Relaxed point defects in OsMg8Tl3F27N6H24 (R-3)

Each is one defect in a periodic cell, named by the atoms that it adds and removes. Nearby atoms may have rearranged, and its site needn't be the most stable one. Unless it was free, the lattice is the bulk crystal's, which may come from another functional.

N in place of one Tl atom (F27H24Mg8N7OsTl2, charge -3, atomic moments summing to 0.8 μB), loosely relaxed in r2SCAN:
69
Lattice="-5.01 2.8925 7.0075 -5.01 -2.8925 -7.0075 0 -5.7851 7.0075" pbc="T T T"
Os -4.775 -3.258 -5.402
N -5.098 -2.705 -3.848
H -5.869 -5.212 -1.468
H -2.588 -2.557 -1.524
H -6.544 -0.996 -1.451
F -4.191 -4.294 -1.256
F -6.626 -2.858 -1.213
F -4.167 -1.484 -1.189
Mg -5.007 -2.896 -0.094
H -3.675 -6.261 0.174
H -2.683 0.003 0.256
H -4.174 -0.411 0.948
H -3.375 -4.79 0.977
H -7.367 -3.611 0.98
F -6.013 -6.969 1.053
N -3.384 -5.812 1.071
F -5.766 -4.323 1.135
F -3.382 -3.048 1.141
F -1.248 -1.612 1.125
F -5.662 -1.337 1.129
N -3.281 0.074 1.103
F -7.998 0.328 1.096
N -8.222 -3.103 1.156
H -4.048 -6.063 1.807
H -2.813 -0.36 1.902
H -8.984 -1.629 2.001
Mg -6.73 -5.775 2.364
Mg -1.726 -3.036 2.392
Mg -6.534 0.04 2.378
F -5.037 -5.684 3.443
F -2.573 -1.509 3.44
F -2.588 -4.379 3.536
F -7.47 -4.332 3.544
F -0.108 -3.023 3.521
Tl -5.053 -2.892 3.464
F -4.931 0.007 3.535
F -7.285 -1.374 3.557
Mg -8.388 -2.716 4.488
Mg -3.454 -5.895 4.598
Mg -3.209 -0.031 4.642
H -7.099 -5.3 4.971
H -5.995 0.16 5.033
H -1.862 -3.583 5.101
F -8.996 -4.079 5.743
N -6.677 -5.786 5.771
F -1.93 -5.789 5.781
F -4.317 -4.389 5.838
N -1.638 -2.914 5.839
F -6.624 -2.752 5.837
F -4.092 -1.573 5.76
N -6.676 0.002 5.779
F -4.099 1.252 5.836
H -5.772 -5.338 5.969
H -2.47 -2.337 6.009
H -6.72 -1.011 5.961
H -7.303 -5.691 6.576
H -6.384 0.518 6.613
H -1.359 -3.438 6.705
Mg -5.007 -2.862 7.037
H -3.572 0.123 7.276
F -5.775 -4.267 8.227
F -3.408 -2.98 8.223
F -5.903 -1.49 8.192
H -3.447 -4.716 8.305
H -7.463 -3.261 8.326
H -3.892 -0.855 8.542
F -7.428 -4.311 10.482
F -2.598 -4.272 10.514
Tl -4.991 -2.887 11.032

Mg in place of one F atom (F26H24Mg9N6OsTl3, charge +1), loosely relaxed in r2SCAN:
69
Lattice="-5.01 2.8925 7.0075 -5.01 -2.8925 -7.0075 0 -5.7851 7.0075" pbc="T T T"
F -5 -5.753 -3.477
Tl -4.54 -2.89 -3.308
F -6.573 -2.898 -1.261
H -2.456 -2.403 -1.252
H -6.596 -1.021 -1.327
H -5.822 -5.251 -1.167
F -4.136 -4.303 -1.155
F -4.153 -1.487 -1.208
Mg -5.006 -2.901 0.012
Os -5.117 -8.511 0.124
H -2.965 -0.121 0.204
H -8.581 -2.204 0.277
H -3.724 -6.208 0.38
H -4.587 -0.282 0.593
H -7.538 -3.362 0.905
H -3.248 -4.725 1.03
N -3.666 -0.014 0.97
F -5.928 -4.266 1.147
N -8.381 -2.811 1.092
F -5.856 -1.404 1.095
F -8.226 0.115 1.147
N -3.314 -5.735 1.197
F -3.337 -2.92 1.199
F -0.962 -1.535 1.182
H -3.573 -0.689 1.742
H -8.212 -2.24 1.925
H -3.923 -5.901 2.004
Mg -1.596 0.128 2.115
Mg -6.731 -5.591 2.332
Mg -6.599 0.048 2.306
Mg -1.636 -3.022 2.373
F -2.435 -1.264 3.265
F -5.025 -5.764 3.428
Tl -5.035 -2.886 3.545
F -7.468 -1.432 3.459
F -4.951 -0.034 3.489
F -7.476 1.46 3.537
F -7.539 -4.313 3.568
F -2.502 -4.302 3.59
Mg -3.407 -5.742 4.643
Mg -8.331 -2.85 4.695
Mg -3.268 -0.138 4.723
H -7.22 -5.394 5.012
H -6.004 0.153 4.994
H -1.811 -3.483 5.11
F -3.958 1.314 5.716
N -6.736 -5.798 5.818
F -4.316 -4.386 5.827
F -6.657 -2.768 5.836
F -4.063 -1.552 5.832
N -6.565 0.011 5.84
F -1.899 -5.857 5.922
H -5.837 -5.308 5.91
F -9.093 -4.172 5.938
N -1.561 -3.036 5.995
H -6.703 -1 5.981
H -2.383 -2.568 6.375
H -6.075 0.423 6.637
H -7.315 -5.662 6.659
H -1.193 -3.817 6.698
Mg -5.014 -2.871 7.014
F -5.858 -4.252 8.214
F -3.349 -2.967 8.202
F -5.751 -1.429 8.204
H -3.726 -4.816 8.288
H -4.171 -0.544 8.261
H -7.396 -3.244 8.372
F -2.407 -4.388 10.303
Tl -5.014 -2.909 10.765

Mg in place of one F atom (F26H24Mg9N6OsTl3, charge +3), loosely relaxed in r2SCAN:
69
Lattice="-5.01 2.8925 7.0075 -5.01 -2.8925 -7.0075 0 -5.7851 7.0075" pbc="T T T"
Tl -4.583 -2.713 -4.445
F -7.155 -1.834 -3.23
Mg -5.759 -3.231 -2.35
F -4.497 -4.524 -1.624
H -6.368 -0.87 -1.563
H -2.759 -2.692 -1.388
F -4.538 -1.903 -1.368
H -5.901 -5.568 -1.125
F -6.858 -3.047 -0.881
H -3.796 -6.253 0.323
Mg -5.175 -2.841 0.295
H -2.775 -0.175 0.41
H -8.499 -2.293 0.46
H -3.208 -4.763 0.829
F -8.042 0.03 0.848
F -6.021 -7.111 1.034
F -0.934 -1.607 1.018
N -3.336 -5.745 1.09
H -7.651 -3.595 1.075
F -3.414 -2.966 1.073
F -5.914 -4.334 1.253
N -8.395 -2.918 1.265
F -5.728 -1.322 1.261
H -4.187 -0.513 1.275
N -3.301 0.009 1.273
H -3.929 -5.752 1.93
H -8.11 -2.375 2.092
H -2.731 -0.247 2.08
Mg -1.867 -2.951 2.189
Mg -6.69 -5.762 2.364
Mg -6.511 0.061 2.355
F -4.962 -5.832 3.394
F -7.475 -1.484 3.444
F -2.478 -4.325 3.499
F -7.526 -4.335 3.556
Tl -4.992 -2.926 3.619
F -2.029 -1.533 3.639
F -4.968 0.027 3.583
Mg -3.372 -5.808 4.589
Mg -8.109 -2.871 4.752
Mg -3.482 -0.061 4.813
H -7.063 -5.231 4.986
H -2.028 -3.532 4.985
H -6.231 0.191 4.962
N -6.548 -5.701 5.735
F -9.157 -4.203 5.801
N -6.785 -0.031 5.792
F -1.878 -5.907 5.914
H -5.651 -5.215 5.892
F -4.193 -4.435 5.853
N -1.842 -3.052 5.873
F -6.61 -2.796 5.941
F -4.158 -1.531 5.897
F -4.098 1.374 5.889
H -2.542 -2.313 5.997
H -6.673 -1.033 5.992
H -7.107 -5.7 6.596
H -6.438 0.517 6.591
H -1.916 -3.706 6.654
Mg -4.965 -2.902 7.103
H -3.493 -4.766 8.332
F -5.833 -4.234 8.269
H -7.43 -3.286 8.284
F -3.378 -2.986 8.346
F -5.762 -1.406 8.323
H -4.273 -0.535 8.398
F -7.49 -4.334 10.463
Tl -5.036 -2.902 10.573
Os -5.046 -2.88 13.895

Mg in place of one F atom (F26H24Mg9N6OsTl3, charge -1), loosely relaxed in r2SCAN:
69
Lattice="-5.01 2.8925 7.0075 -5.01 -2.8925 -7.0075 0 -5.7851 7.0075" pbc="T T T"
Tl -4.539 -2.69 -3.445
H -6.127 -4.896 -1.727
H -2.547 -2.514 -1.265
H -6.632 -1.045 -1.301
F -6.62 -2.803 -1.239
F -4.008 -4.274 -1.106
F -4.107 -1.419 -1.103
Mg -5.027 -2.924 -0.019
H -5.595 -6.458 0.349
H -8.618 -2.288 0.276
H -3.244 -5.02 0.359
Os -5.196 -7.952 0.511
H -4.573 0 0.484
H -7.548 -3.433 0.938
H -4.117 -6.384 0.963
N -3.686 -0.038 0.987
N -3.243 -5.679 1.138
N -8.389 -2.868 1.106
F -5.908 -1.407 1.1
F -5.871 -4.19 1.212
F -3.433 -2.824 1.254
F -1.015 -1.837 1.286
H -3.661 -1.015 1.345
F -8.262 0.191 1.271
H -8.207 -2.271 1.916
Mg -6.555 -5.854 2.039
H -3.363 -5.197 2.024
Mg -1.735 -0.246 2.177
Mg -6.586 0.026 2.34
Mg -1.646 -3.171 2.473
F -7.411 -4.469 3.399
F -7.452 -1.481 3.416
F -2.531 -1.462 3.408
F -2.528 1.134 3.364
F -4.975 -5.813 3.519
Tl -5.093 -2.981 3.503
F -9.948 -2.929 3.483
F -4.989 -0.057 3.514
F -2.563 -4.427 3.558
F -7.405 1.485 3.609
Mg -3.361 -5.737 4.741
Mg -8.322 -2.82 4.657
H -7.076 -5.452 4.809
Mg -3.348 -0.135 4.754
H -5.991 0.359 5.141
H -1.518 -3.584 5.359
F -8.912 -4.337 5.601
N -6.758 -5.809 5.723
F -4.358 -4.39 5.843
F -6.626 -2.763 5.811
N -1.63 -2.69 5.813
H -2.612 -2.449 5.791
F -4.069 1.289 5.811
H -5.876 -5.328 5.925
F -4.21 -1.48 5.889
H -6.599 -0.984 5.916
N -6.602 0.046 5.896
F -1.869 -5.512 6.083
H -7.472 -5.564 6.413
H -6.264 0.43 6.794
Mg -4.978 -2.908 7.043
H -2.923 -5.623 7.296
F -5.874 -4.338 8.158
H -7.386 -3.323 8.167
F -3.388 -3.048 8.238
F -5.759 -1.561 8.272
H -4.175 -0.589 8.319
H -3.747 -5.079 8.704
Tl -4.867 -2.883 10.782

Mg in place of one F atom (F26H24Mg9N6OsTl3, charge -3), loosely relaxed in r2SCAN:
69
Lattice="-5.01 2.8925 7.0075 -5.01 -2.8925 -7.0075 0 -5.7851 7.0075" pbc="T T T"
Mg -5.117 -2.736 -5.874
F -4.977 -5.7 -3.527
F -2.597 -1.456 -3.516
F -7.494 -1.541 -3.333
Tl -5.096 -2.784 -3.193
H -6.097 -5.009 -1.612
H -2.558 -2.503 -1.27
F -4.283 -1.473 -1.1
H -6.592 -1.058 -1.139
F -2.128 -0.471 -1.086
F -4.122 -4.373 -1.022
F -6.61 -2.63 -0.922
Mg -4.968 -2.925 0.109
H -8.612 -2.385 0.299
H -2.841 -0.17 0.3
H -4.36 -0.296 0.994
H -7.542 -3.485 1.066
N -3.406 0.046 1.141
N -3.363 -5.801 1.232
H -3.38 -4.777 1.249
F -5.879 -4.292 1.245
F -3.322 -2.991 1.189
N -8.386 -2.915 1.177
F -0.825 -1.654 1.266
F -5.735 -1.434 1.296
F -8.21 -0.149 1.349
H -4.309 -6.222 1.486
H -2.674 -6.165 1.887
H -8.228 -2.255 1.939
H -3.024 -0.43 1.977
Mg -6.637 -5.878 2.382
Mg -1.677 -2.963 2.426
Mg -6.613 0.005 2.422
F -2.604 -1.366 3.206
F -7.463 -4.315 3.477
F -2.658 -4.307 3.492
F -7.484 -1.452 3.52
Tl -5.071 -2.893 3.585
F -5.036 -0.071 3.61
F -5.086 -5.69 3.669
Mg -3.413 -5.736 4.646
Mg -8.367 -2.802 4.632
Mg -3.218 -0.28 4.853
H -7.268 -5.519 5.08
H -2.414 -2.946 5.097
H -6.024 0.205 5.114
N -2.094 -2.088 5.536
H -1.054 -3.953 5.721
F -6.615 -2.745 5.833
N -6.742 -5.823 5.898
H -5.855 -5.317 5.946
F -4.273 -4.367 5.884
F -8.56 -4.135 5.937
N -6.646 -0.012 5.899
F -4.037 1.164 5.919
F -4.443 -1.435 5.966
H -6.686 -1.033 6.004
H -2.214 -2.286 6.527
H -7.309 -5.619 6.722
H -6.246 0.428 6.736
Mg -5.042 -2.917 7.089
H -8.186 -3.249 7.286
F -3.176 -2.932 8.029
F -5.961 -4.438 8.068
F -5.88 -1.461 8.241
H -3.405 -4.724 8.284
H -4.174 -0.619 8.414
Tl -4.855 -3.066 10.325
Os -5.29 -2.395 12.758

Mg in place of one F atom (F26H24Mg9N6OsTl3, charge +2, atomic moments summing to 1 μB), loosely relaxed in r2SCAN:
69
Lattice="-5.01 2.8925 7.0075 -5.01 -2.8925 -7.0075 0 -5.7851 7.0075" pbc="T T T"
F -5.008 -5.741 -3.464
Tl -4.538 -2.9 -3.212
F -6.571 -2.885 -1.26
H -6.613 -1.03 -1.327
H -5.866 -5.176 -1.24
F -4.156 -4.3 -1.151
H -2.431 -2.425 -1.201
F -4.094 -1.497 -1.188
Os -5.069 -8.539 0.097
Mg -5.006 -2.886 0.057
H -2.989 -0.193 0.228
H -8.556 -2.239 0.268
H -3.702 -6.108 0.351
H -4.602 -0.251 0.634
H -7.516 -3.379 0.922
N -3.665 -0.017 0.993
H -3.218 -4.681 1.077
F -5.925 -4.29 1.145
N -8.366 -2.832 1.092
F -5.883 -1.388 1.095
F -8.31 0.127 1.143
N -3.312 -5.696 1.204
F -3.313 -2.903 1.209
F -0.887 -1.51 1.183
H -3.59 -0.672 1.784
H -8.211 -2.251 1.921
H -3.94 -5.869 1.998
Mg -1.586 0.081 2.141
Mg -6.611 0.034 2.336
Mg -6.755 -5.545 2.376
Mg -1.626 -3.027 2.382
F -2.417 -1.281 3.284
F -5.022 -5.793 3.406
F -7.499 -1.425 3.468
F -4.944 -0.053 3.48
F -7.568 -4.306 3.591
F -2.482 -4.31 3.606
Tl -5.035 -2.885 3.557
F -7.476 1.451 3.552
Mg -3.383 -5.75 4.64
Mg -8.352 -2.859 4.691
Mg -3.285 -0.142 4.718
H -7.227 -5.393 5.017
H -5.997 0.138 5.006
H -1.832 -3.453 5.065
F -4.003 1.308 5.69
N -6.725 -5.802 5.809
F -4.288 -4.41 5.829
F -6.684 -2.806 5.843
F -4.064 -1.566 5.841
N -6.555 -0.045 5.846
H -5.813 -5.33 5.876
N -1.615 -2.949 5.931
H -6.721 -1.06 5.925
F -1.778 -5.833 5.956
F -9.178 -4.181 5.958
H -2.454 -2.463 6.256
H -1.294 -3.643 6.649
H -7.269 -5.644 6.663
H -6.04 0.278 6.664
Mg -5.024 -2.901 7.009
F -5.89 -4.271 8.217
F -3.326 -3.013 8.197
F -5.738 -1.437 8.209
H -3.673 -4.801 8.269
H -4.156 -0.565 8.256
H -7.406 -3.234 8.382
F -2.367 -4.39 10.271
Tl -5.004 -2.929 10.638

Mg in place of one F atom (F26H24Mg9N6OsTl3, charge -2, atomic moments summing to 0.9 μB), loosely relaxed in r2SCAN:
69
Lattice="-5.01 2.8925 7.0075 -5.01 -2.8925 -7.0075 0 -5.7851 7.0075" pbc="T T T"
Tl -4.475 -2.713 -3.429
H -2.492 -2.472 -1.354
H -6.597 -0.962 -1.407
F -6.592 -2.741 -1.241
F -4.23 -1.426 -1.179
F -3.999 -4.319 -1.034
Mg -5.016 -2.942 -0.028
H -2.821 -0.059 0.065
H -8.661 -2.239 0.219
H -3.295 -5.27 0.367
H -4.446 -0.113 0.435
H -5.654 -6.1 0.651
H -7.571 -3.364 0.896
N -3.525 -0.046 0.873
Os -4.77 -7.354 0.999
N -8.411 -2.794 1.063
F -5.746 -1.372 1.118
N -3.246 -5.868 1.192
F -3.376 -2.847 1.233
F -8.047 -0.048 1.218
F -5.971 -4.037 1.292
F -1.027 -1.709 1.251
H -3.515 -0.919 1.428
H -8.207 -2.159 1.834
H -3.342 -5.266 2.001
Mg -1.573 -0.084 2.117
Mg -6.606 -5.667 2.311
Mg -6.459 0.039 2.346
Mg -1.658 -3.117 2.39
F -2.438 -1.358 3.34
F -2.448 1.218 3.336
F -9.953 -2.885 3.433
F -7.333 -1.457 3.443
F -2.588 -4.393 3.483
F -7.492 -4.297 3.494
Tl -5.046 -2.877 3.519
F -4.887 -0.024 3.514
F -7.366 1.439 3.527
F -5.126 -5.57 3.697
Mg -3.449 -5.724 4.637
Mg -8.296 -2.76 4.643
Mg -3.249 -0.122 4.745
H -1.098 -2.392 5.007
H -5.917 0.289 5.147
H -7.381 -5.302 5.164
H -2.62 -2.928 5.255
F -8.929 -4.195 5.689
N -1.746 -2.715 5.716
F -4.023 1.308 5.743
F -1.991 -5.927 5.793
N -6.771 -5.764 5.843
F -6.573 -2.745 5.83
H -5.893 -5.238 5.875
F -4.286 -4.339 5.867
F -4.207 -1.426 5.862
N -6.579 0.055 5.888
H -1.37 -3.604 6.038
H -6.613 -0.968 5.993
H -7.259 -5.747 6.752
H -6.27 0.512 6.761
Mg -4.898 -2.855 7.056
H -1.22 -4.944 7.492
F -5.741 -4.32 8.177
H -7.316 -3.367 8.243
F -5.733 -1.499 8.237
F -3.329 -3.017 8.298
H -4.187 -0.507 8.326
H -3.543 -4.933 8.397
Tl -5.007 -2.823 10.985

Mg in place of one N atom (F27H24Mg9N5OsTl3, charge +1), loosely relaxed in r2SCAN:
69
Lattice="-5.01 2.8925 7.0075 -5.01 -2.8925 -7.0075 0 -5.7851 7.0075" pbc="T T T"
Tl -4.985 -2.873 -3.656
F -5.014 -5.694 -3.47
F -7.506 -1.459 -3.466
H -6.523 -0.957 -1.495
H -6.179 -5.045 -1.416
H -2.567 -2.436 -1.36
F -4.139 -1.465 -1.259
F -6.612 -2.879 -1.183
F -4.197 -4.405 -0.987
Mg -4.98 -2.722 -0.01
H -2.758 -0.116 0.342
Mg -4.496 -5.72 0.412
H -8.533 -2.404 0.354
H -7.54 -3.6 0.956
F -5.865 -6.983 1.058
F -5.787 -4.407 1.092
F -0.788 -1.605 1.125
H -4.255 -0.395 1.057
F -8.223 -0.295 1.148
N -8.324 -2.986 1.173
F -3.335 -2.776 1.158
F -5.765 -1.387 1.189
N -3.328 0.024 1.185
H -3.392 -4.565 1.548
H -3.239 -5.237 1.847
H -8.078 -2.371 1.955
H -2.89 -0.432 1.993
Mg -1.662 -2.907 2.355
Mg -6.62 0.037 2.37
Mg -6.802 -5.761 2.48
F -5.047 -5.775 3.421
F -2.523 -7.188 3.452
Tl -5.01 -2.834 3.54
F -7.505 -1.421 3.496
F -2.501 -1.409 3.466
F -7.538 -4.317 3.587
F -2.464 -4.274 3.622
F -5.015 0.011 3.595
Mg -3.417 -5.775 4.606
Mg -8.343 -2.816 4.596
Mg -3.296 -0.007 4.67
H -1.987 -3.462 4.944
H -7.16 -5.249 5.133
H -6.043 0.106 5.051
F -4.29 -4.361 5.835
N -1.918 -2.826 5.754
H -2.805 -2.3 5.837
N -6.681 0.001 5.849
N -6.666 -5.787 5.852
F -1.794 -5.704 5.891
F -9.331 -4.072 5.893
F -6.767 -2.81 5.897
F -4.188 -1.463 5.859
F -4.087 1.326 5.934
H -5.758 -5.331 6.026
H -6.815 -1.002 6.022
H -1.802 -3.383 6.601
H -7.223 -5.84 6.713
H -6.271 0.441 6.682
Os -5.008 2.869 7.004
Mg -5.071 -2.901 7.061
H -8.206 -4.233 7.828
H -7.671 -3.697 7.793
F -5.747 -4.349 8.247
F -3.342 -2.916 8.227
F -5.791 -1.461 8.268
H -3.44 -4.756 8.358
H -4.145 -0.655 8.403
Tl -5.091 -2.905 10.596

Mg in place of one N atom (F27H24Mg9N5OsTl3, charge -1), loosely relaxed in r2SCAN:
69
Lattice="-5.01 2.8925 7.0075 -5.01 -2.8925 -7.0075 0 -5.7851 7.0075" pbc="T T T"
Os -5.028 -2.879 -6.975
Tl -5.001 -2.844 -3.825
H -6.065 -5.153 -1.497
H -6.527 -0.901 -1.477
H -2.577 -2.438 -1.359
F -4.214 -1.47 -1.406
F -6.661 -2.851 -1.175
F -4.274 -4.389 -1.021
Mg -4.992 -2.738 -0.066
H -2.774 -0.031 0.264
H -8.48 -2.329 0.375
Mg -4.265 -5.687 0.817
F -6.007 -6.982 0.993
H -7.502 -3.534 0.972
H -4.239 -0.356 1.007
F -5.795 -4.396 1.148
F -3.424 -2.48 1.055
F -0.827 -1.655 1.08
F -5.817 -1.353 1.124
F -8.19 -0.209 1.145
N -3.32 0.071 1.134
N -8.287 -2.922 1.189
H -2.911 -4.672 1.264
H -2.868 -0.434 1.903
H -8.046 -2.327 1.988
Mg -1.88 -3.116 2.181
H -4.104 -6.675 2.405
Mg -6.58 0.056 2.365
Mg -6.85 -5.71 2.472
F -2.544 -1.458 3.431
Tl -5.02 -2.833 3.533
F -7.552 -1.415 3.476
F -2.523 1.44 3.521
F -7.687 -4.278 3.588
F -0.072 -2.879 3.553
F -4.982 -0.036 3.605
F -5.393 -5.46 3.726
F -2.55 -4.326 3.655
F -7.242 1.377 3.655
Mg -3.547 -5.926 4.248
Mg -8.426 -2.78 4.656
Mg -3.284 -0.026 4.652
H -2.045 -3.491 4.962
H -6.084 0.027 5.068
H -7.192 -5.211 5.157
F -6.669 -2.771 5.744
N -1.858 -2.845 5.743
N -6.693 -5.739 5.877
F -1.794 -5.731 5.918
F -4.311 -4.309 5.884
H -2.691 -2.26 5.882
F -4.137 -1.436 5.857
N -6.711 -0.025 5.877
F -4.085 1.345 5.943
H -5.782 -5.268 6.015
F -9.291 -4.011 6.064
H -6.882 -1.011 6.11
H -1.688 -3.39 6.591
H -7.241 -5.805 6.742
H -6.283 0.456 6.681
Mg -5.026 -2.888 7.054
H -7.721 -4.091 7.526
H -7.459 -3.442 7.805
F -3.323 -2.854 8.211
F -5.569 -1.421 8.249
F -5.606 -4.33 8.338
H -3.439 -4.723 8.353
H -4.12 -0.592 8.395
Tl -5.1 -2.847 10.675

Mg in place of one N atom (F27H24Mg9N5OsTl3, charge -3), loosely relaxed in r2SCAN:
69
Lattice="-5.01 2.8925 7.0075 -5.01 -2.8925 -7.0075 0 -5.7851 7.0075" pbc="T T T"
Tl -5.13 -2.706 -4.096
F -5.008 -5.72 -3.524
H -2.448 -2.412 -1.558
H -6.817 -0.944 -1.555
F -4.155 -1.374 -1.489
F -6.543 -2.951 -1.346
H -6.057 -5.146 -1.222
F -4.097 -4.173 -1.221
Mg -4.88 -2.688 -0.244
Os -5.01 -8.531 0
H -8.569 -2.484 0.207
H -2.819 -0.021 0.223
F -5.719 -4.094 0.822
F -3.233 -2.68 0.931
F -0.766 -1.645 0.918
H -7.359 -3.407 0.962
F -5.737 -1.347 1.013
H -4.292 -0.381 1.002
Mg -4.577 -5.766 1.123
H -2.642 -5.337 1.136
N -8.265 -2.943 1.11
F -8.12 -0.042 1.056
N -3.371 0.055 1.111
F -6.328 -6.386 1.428
H -8.172 -2.252 1.861
H -2.886 -0.434 1.862
Mg -1.624 -3.007 2.22
Mg -6.574 0.098 2.324
H -3.909 -4.585 2.366
H -3.955 -6.812 2.494
Mg -7.363 -5.764 2.781
Tl -5.023 -3.019 3.297
F -2.543 -1.655 3.324
F -7.57 -1.326 3.361
F -4.957 -0.165 3.462
F -2.658 1.221 3.57
F -7.102 1.478 3.64
F -5.628 -5.631 3.734
F -2.147 -4.383 3.658
F -7.747 -4.14 3.654
Mg -3.573 -5.804 4.131
Mg -8.408 -2.619 4.641
Mg -3.213 -0.375 4.6
H -1.859 -3.459 4.934
H -5.951 -0.055 4.976
H -7.18 -5.103 5.288
F -4.309 -4.411 5.722
F -6.68 -2.773 5.72
F -4.025 -1.77 5.777
N -6.618 -0.015 5.752
F -3.999 0.776 5.824
N -6.757 -5.806 5.891
N -1.649 -3.074 5.869
F -1.919 -5.811 6.03
H -5.77 -5.535 5.986
H -6.844 -0.967 6.044
F -9.084 -3.758 6.31
H -2.521 -2.797 6.317
H -1.177 -3.867 6.435
H -6.199 0.497 6.546
H -7.255 -5.824 6.796
Mg -5.107 -2.95 6.949
H -7.561 -3.091 7.77
F -5.82 -4.395 8.073
F -5.756 -1.392 8.052
F -3.651 -2.87 8.3
H -3.498 -4.743 8.353
H -3.973 -0.738 8.361
Tl -4.97 -3.013 11.25

Mg in place of one N atom (F27H24Mg9N5OsTl3, charge -2, atomic moments summing to 1 μB), loosely relaxed in r2SCAN:
69
Lattice="-5.01 2.8925 7.0075 -5.01 -2.8925 -7.0075 0 -5.7851 7.0075" pbc="T T T"
Os -4.973 -2.895 -6.897
Tl -5.046 -2.793 -3.992
F -5.04 -5.794 -3.425
H -2.458 -2.425 -1.493
F -4.156 -1.426 -1.496
H -6.645 -0.951 -1.532
H -6.133 -5.071 -1.441
F -6.541 -2.937 -1.323
F -4.142 -4.381 -0.929
Mg -4.923 -2.706 -0.17
H -8.587 -2.452 0.279
H -2.794 0.009 0.257
F -3.253 -2.557 0.878
Mg -4.446 -5.616 0.969
F -5.878 -4.14 0.997
H -7.437 -3.42 1.023
F -0.756 -1.763 1.001
H -4.277 -0.387 0.981
F -5.745 -1.371 1.062
F -8.063 -0.134 1.061
N -3.364 0.048 1.135
F -6.137 -6.604 1.182
N -8.333 -2.938 1.166
H -8.232 -2.264 1.928
H -2.899 -0.482 1.872
H -3.683 -4.457 2.149
Mg -1.782 -3.083 2.244
H -3.942 -6.802 2.342
Mg -6.548 0.041 2.342
Mg -7.108 -5.717 2.55
Tl -5.01 -2.968 3.367
F -2.553 -1.608 3.375
F -7.579 -1.377 3.444
F -4.929 -0.114 3.505
F -2.589 1.343 3.492
F -5.51 -5.561 3.631
F -7.738 -4.245 3.636
F -7.137 1.414 3.634
F -2.213 -4.461 3.743
Mg -3.569 -5.909 4.059
Mg -3.22 -0.208 4.587
Mg -8.426 -2.72 4.689
H -1.875 -3.585 5.026
H -5.951 -0.011 5.011
H -7.17 -5.187 5.165
F -6.705 -2.813 5.737
N -6.683 -5.78 5.837
F -4.317 -4.355 5.765
N -1.825 -2.884 5.784
F -4.133 -1.597 5.805
N -6.621 -0.038 5.784
H -5.728 -5.395 5.924
H -2.746 -2.425 5.853
F -3.926 1.004 5.853
H -6.827 -1.018 5.995
F -1.819 -5.758 6.098
F -9.216 -3.937 6.31
H -6.223 0.416 6.623
H -7.184 -5.786 6.739
H -1.624 -3.337 6.685
Mg -5.095 -2.954 6.991
H -7.54 -3.37 7.785
H -7.476 -2.654 8.012
F -5.734 -4.427 8.145
F -5.801 -1.48 8.15
F -3.528 -2.852 8.248
H -3.509 -4.767 8.421
H -4.069 -0.711 8.396
Tl -5.017 -2.979 11.075

Mg in place of one Tl atom (F27H24Mg9N6OsTl2, charge +1), loosely relaxed in r2SCAN:
69
Lattice="-5.01 2.8925 7.0075 -5.01 -2.8925 -7.0075 0 -5.7851 7.0075" pbc="T T T"
F -3.003 -1.727 -3.487
F -5.011 -5.171 -3.384
Mg -4.451 -3.135 -2.804
F -6.278 -2.949 -1.639
H -6.493 -0.968 -1.466
H -5.942 -5.243 -1.417
F -4.183 -1.642 -1.308
F -4.075 -4.229 -1.195
H -2.425 -2.386 -1.191
Mg -4.995 -2.899 0.101
H -8.509 -2.356 0.34
H -2.802 -0.133 0.293
H -3.785 -6.189 0.351
H -4.289 -0.407 1.05
F -5.948 -7.166 1.105
H -3.29 -4.77 1.132
F -5.958 -4.292 1.126
F -0.846 -1.535 1.139
F -5.818 -1.41 1.142
F -8.241 -0.009 1.087
N -3.357 0.011 1.147
N -3.373 -5.793 1.204
H -7.502 -3.445 1.173
F -3.336 -2.98 1.189
N -8.369 -2.891 1.209
H -2.882 -0.431 1.942
H -3.975 -6.025 2.001
H -8.325 -2.239 1.995
Mg -6.735 -5.794 2.34
Mg -6.697 0.019 2.325
Mg -1.657 -2.858 2.378
F -2.6 -1.454 3.399
F -5.076 -5.793 3.466
F -7.573 -4.313 3.544
Tl -4.987 -2.871 3.549
F -2.499 -4.345 3.563
F -7.687 -1.314 3.551
F -5.096 0.037 3.567
Mg -3.47 -5.792 4.635
Mg -3.238 -0.038 4.59
Mg -8.261 -2.866 4.705
H -7.128 -5.315 5.01
H -1.93 -3.574 5.058
H -5.975 0.113 5.074
F -1.886 -5.882 5.832
N -6.673 -5.78 5.802
N -1.724 -2.942 5.841
F -4.294 -4.403 5.866
F -9.168 -4.143 5.851
F -6.654 -2.782 5.889
F -4.043 -1.475 5.857
N -6.552 0.003 5.918
F -3.954 1.291 5.893
H -5.785 -5.294 5.988
H -2.555 -2.356 6.005
H -6.724 -0.998 6.066
H -7.283 -5.751 6.631
H -1.494 -3.486 6.685
H -6.074 0.406 6.734
Mg -5.009 -2.875 7.072
F -3.389 -2.947 8.224
H -3.439 -4.764 8.317
F -5.932 -4.254 8.278
H -7.451 -3.318 8.334
F -5.741 -1.403 8.311
H -4.168 -0.624 8.335
F -2.549 -4.319 10.488
Tl -4.986 -2.945 10.7
Os -5.019 -2.905 13.947
